Relaxed structures: Au(111) on ZnO(11−20) (wurtzite structure)

The metal film is strained to fit the substrate, and the learned potential PET-MAD placed it. DFT then relaxed the substrate's upper half and the film's two nearest planes, with the rest of the film rigid.

The strained film alone (68 Au atoms), relaxed in r2SCAN+rVV10:
68
Lattice="-5.5862 5.1955 0 -11.1723 -10.391 0 0 0 28.992" pbc="T T F"
Au -12.504 -8.982 15.915
Au -10.209 -7.454 15.928
Au -12.834 -6.232 15.918
Au -7.904 -5.927 15.924
Au -15.464 -5.009 15.918
Au -10.534 -4.705 15.919
Au -5.602 -4.401 15.929
Au -13.164 -3.483 15.925
Au -8.231 -3.179 15.928
Au -3.301 -2.871 15.921
Au -10.861 -1.956 15.93
Au -5.929 -1.65 15.927
Au -8.559 -0.426 15.932
Au -3.631 -0.12 15.926
Au -6.258 1.103 15.923
Au -3.962 2.633 15.926
Au -6.588 3.855 15.921
Au -10.894 -8.904 18.436
Au -13.522 -7.683 18.439
Au -8.597 -7.377 18.435
Au -11.224 -6.153 18.44
Au -6.297 -5.846 18.441
Au -13.851 -4.932 18.444
Au -8.926 -4.625 18.442
Au -11.555 -3.401 18.439
Au -6.625 -3.096 18.438
Au -9.256 -1.874 18.438
Au -4.323 -1.568 18.44
Au -6.953 -0.345 18.436
Au -2.021 -0.042 18.439
Au -9.582 0.878 18.443
Au -4.649 1.181 18.437
Au -7.279 2.403 18.438
Au -4.979 3.931 18.44
Au -11.952 -7.621 20.886
Au -14.581 -6.399 20.886
Au -9.652 -6.093 20.886
Au -12.281 -4.871 20.886
Au -7.352 -4.565 20.886
Au -14.909 -3.648 20.886
Au -9.98 -3.343 20.886
Au -5.051 -3.037 20.886
Au -12.609 -2.12 20.886
Au -7.68 -1.815 20.886
Au -2.751 -1.509 20.886
Au -10.309 -0.592 20.886
Au -5.38 -0.287 20.886
Au -0.451 0.019 20.886
Au -8.009 0.936 20.886
Au -3.08 1.241 20.886
Au -5.709 2.464 20.886
Au -12.609 -9.048 23.253
Au -10.309 -7.519 23.253
Au -12.938 -6.297 23.253
Au -8.009 -5.991 23.253
Au -15.567 -5.075 23.253
Au -10.638 -4.769 23.253
Au -5.709 -4.463 23.253
Au -13.267 -3.546 23.253
Au -8.338 -3.241 23.253
Au -3.409 -2.935 23.253
Au -10.966 -2.018 23.253
Au -6.037 -1.713 23.253
Au -8.666 -0.49 23.253
Au -3.737 -0.185 23.253
Au -6.366 1.038 23.253
Au -4.066 2.566 23.253
Au -6.694 3.788 23.253

The substrate's slab alone (48 O and 48 Zn atoms), relaxed in r2SCAN+rVV10:
96
Lattice="-5.5862 5.1955 0 -11.1723 -10.391 0 0 0 28.992" pbc="T T F"
O -9.349 -7.137 5.5
O -12.997 -4.538 5.5
O -7.411 -4.538 5.5
O -9.349 -1.941 5.5
O -3.763 -1.941 5.5
O -7.411 0.658 5.5
O -1.825 0.658 5.5
O -3.763 3.254 5.5
Zn -13.246 -7.907 5.732
Zn -14.683 -5.309 5.737
Zn -9.097 -5.309 5.737
Zn -13.246 -2.711 5.732
Zn -7.66 -2.711 5.732
Zn -9.097 -0.113 5.737
Zn -3.511 -0.114 5.737
Zn -7.66 2.485 5.732
Zn -10.267 -7.77 7.082
O -12.12 -7.146 7.118
Zn -12.079 -5.173 7.08
Zn -6.493 -5.173 7.08
O -15.811 -4.547 7.119
O -10.225 -4.547 7.119
Zn -10.267 -2.575 7.082
Zn -4.68 -2.575 7.082
O -12.12 -1.95 7.118
O -6.534 -1.95 7.118
Zn -6.493 0.022 7.08
Zn -0.907 0.022 7.08
O -10.225 0.648 7.119
O -4.639 0.648 7.119
Zn -4.68 2.621 7.082
O -6.534 3.245 7.118
Zn -13.034 -7.795 8.748
O -9.31 -7.169 8.748
Zn -14.896 -5.197 8.748
Zn -9.31 -5.197 8.748
O -13.034 -4.571 8.748
O -7.448 -4.571 8.748
Zn -13.034 -2.6 8.748
Zn -7.448 -2.6 8.748
O -9.31 -1.973 8.748
O -3.724 -1.973 8.748
Zn -9.31 -0.002 8.748
Zn -3.724 -0.002 8.748
O -7.448 0.624 8.748
O -1.862 0.624 8.748
Zn -7.448 2.596 8.748
O -3.724 3.222 8.748
Zn -10.253 -7.802 10.335
Zn -12.091 -5.205 10.335
Zn -6.505 -5.205 10.335
Zn -10.253 -2.607 10.335
Zn -4.667 -2.607 10.335
Zn -6.505 -0.009 10.335
Zn -0.919 -0.009 10.335
Zn -4.667 2.589 10.335
O -12.118 -7.178 10.367
O -15.811 -4.58 10.368
O -10.225 -4.58 10.368
O -12.118 -1.983 10.367
O -6.532 -1.983 10.367
O -10.225 0.615 10.368
O -4.639 0.615 10.368
O -6.532 3.213 10.367
Zn -13.069 -7.798 12.016
O -9.333 -7.169 11.971
Zn -14.86 -5.201 12.016
Zn -9.274 -5.201 12.016
O -13.01 -4.571 11.971
O -7.423 -4.571 11.971
Zn -13.069 -2.603 12.016
Zn -7.483 -2.603 12.016
O -9.333 -1.974 11.971
O -3.747 -1.974 11.971
Zn -9.274 -0.005 12.016
Zn -3.688 -0.005 12.016
O -7.423 0.624 11.971
O -1.837 0.624 11.971
Zn -7.483 2.593 12.016
O -3.747 3.222 11.971
Zn -10.453 -7.937 13.357
Zn -11.889 -5.339 13.357
Zn -6.303 -5.339 13.357
Zn -10.453 -2.741 13.357
Zn -4.866 -2.741 13.357
Zn -6.303 -0.143 13.357
Zn -0.717 -0.143 13.357
Zn -4.866 2.454 13.357
O -12.142 -7.165 13.592
O -15.785 -4.567 13.593
O -10.199 -4.567 13.593
O -12.142 -1.969 13.592
O -6.556 -1.969 13.592
O -10.199 0.628 13.593
O -4.613 0.628 13.593
O -6.556 3.226 13.592

The strained film alone (68 Au atoms), relaxed in r2SCAN+rVV10:
68
Lattice="-5.5862 5.1955 0 -11.1723 -10.391 0 0 0 28.992" pbc="T T F"
Au -12.554 -8.999 15.618
Au -10.253 -7.471 15.618
Au -12.882 -6.249 15.618
Au -7.953 -5.943 15.618
Au -15.511 -5.026 15.618
Au -10.582 -4.721 15.618
Au -5.653 -4.415 15.618
Au -13.211 -3.498 15.618
Au -8.282 -3.193 15.618
Au -3.353 -2.887 15.618
Au -10.911 -1.97 15.618
Au -5.982 -1.665 15.618
Au -8.61 -0.442 15.618
Au -3.682 -0.137 15.618
Au -6.31 1.086 15.618
Au -4.01 2.614 15.618
Au -6.639 3.837 15.618
Au -10.909 -8.911 18.151
Au -13.538 -7.689 18.151
Au -8.609 -7.383 18.151
Au -11.238 -6.161 18.151
Au -6.309 -5.855 18.151
Au -13.866 -4.938 18.151
Au -8.937 -4.633 18.151
Au -11.566 -3.41 18.151
Au -6.637 -3.105 18.151
Au -9.266 -1.882 18.151
Au -4.337 -1.577 18.151
Au -6.966 -0.354 18.151
Au -2.037 -0.048 18.151
Au -9.595 0.868 18.151
Au -4.666 1.174 18.151
Au -7.294 2.396 18.151
Au -4.994 3.925 18.151
Au -11.915 -7.599 20.597
Au -14.543 -6.377 20.597
Au -9.614 -6.071 20.597
Au -12.243 -4.849 20.597
Au -7.314 -4.543 20.597
Au -14.872 -3.626 20.597
Au -9.943 -3.321 20.597
Au -5.014 -3.015 20.597
Au -12.572 -2.098 20.597
Au -7.643 -1.793 20.597
Au -2.714 -1.487 20.597
Au -10.271 -0.57 20.597
Au -5.343 -0.265 20.597
Au -0.413 0.041 20.597
Au -7.971 0.958 20.597
Au -3.042 1.264 20.597
Au -5.671 2.486 20.597
Au -12.572 -9.025 22.964
Au -10.271 -7.497 22.964
Au -12.9 -6.275 22.964
Au -7.971 -5.969 22.964
Au -15.529 -5.053 22.964
Au -10.6 -4.747 22.964
Au -5.671 -4.441 22.964
Au -13.229 -3.524 22.964
Au -8.3 -3.219 22.964
Au -3.371 -2.913 22.964
Au -10.929 -1.996 22.964
Au -6 -1.691 22.964
Au -8.629 -0.468 22.964
Au -3.699 -0.163 22.964
Au -6.328 1.06 22.964
Au -4.028 2.588 22.964
Au -6.657 3.81 22.964
